Relaxed point defects in Sc4PtTe (P21/m)

Each is one defect in a periodic cell, named by the atoms that it adds and removes. Nearby atoms may have rearranged, and its site needn't be the most stable one. Unless it was free, the lattice is the bulk crystal's, which may come from another functional.

One Pt vacancy (Pt7Sc32Te8, net moment 2.7 μB), relaxed in r2SCAN:
47
Lattice="7.5757 -7.9381 -0.077 7.3983 0 8.6759 -14.7966 -15.8762 -17.3518" pbc="T T T"
Sc -7.059 -20.816 -14.521
Sc -4.635 -22.822 -14.218
Te -9.182 -18.826 -14.173
Sc -10.173 -12.962 -12.297
Te -5.448 -16.861 -11.861
Sc -7.678 -14.884 -11.391
Sc -3.603 -14.884 -10.13
Sc -3.747 -18.828 -10.045
Pt -1.753 -20.868 -9.887
Pt -1.588 -16.968 -9.81
Sc -6.153 -16.542 -8.927
Sc -6.153 -13.226 -8.927
Sc -0.818 -19.018 -8.284
Sc -0.914 -14.884 -8.318
Pt -5.496 -11.02 -7.679
Sc -3.286 -16.975 -7.409
Sc -3.286 -12.793 -7.409
Sc 0.454 -16.85 -5.92
Sc 0.454 -12.918 -5.92
Te -1.779 -14.884 -5.548
Te -1.783 -10.941 -5.497
Sc 2.834 -18.883 -5.213
Sc 2.869 -14.884 -5.171
Sc -2.712 -8.969 -3.56
Sc -2.712 -4.923 -3.56
Te 1.902 -8.891 -3.287
Te 1.95 -12.907 -3.185
Sc -0.282 -10.996 -2.77
Sc -0.332 -6.946 -2.794
Sc 3.652 -10.94 -1.369
Sc 3.589 -6.946 -1.398
Pt 5.645 -8.9 -1.211
Pt 5.811 -12.799 -1.135
Sc 1.085 -8.963 -0.471
Sc 1.085 -4.929 -0.471
Sc 6.58 -10.749 0.392
Sc 6.318 -6.946 0.388
Pt 1.879 -6.946 1.033
Pt 1.902 -2.872 0.997
Sc 3.849 -8.985 1.336
Sc 3.849 -4.907 1.336
Sc 7.738 -8.952 2.831
Te 5.595 -6.946 3.212
Sc 10.232 -10.885 3.463
Sc 4.624 -0.929 5.054
Te 9.3 -5.001 5.389
Sc 7.116 -2.896 5.906
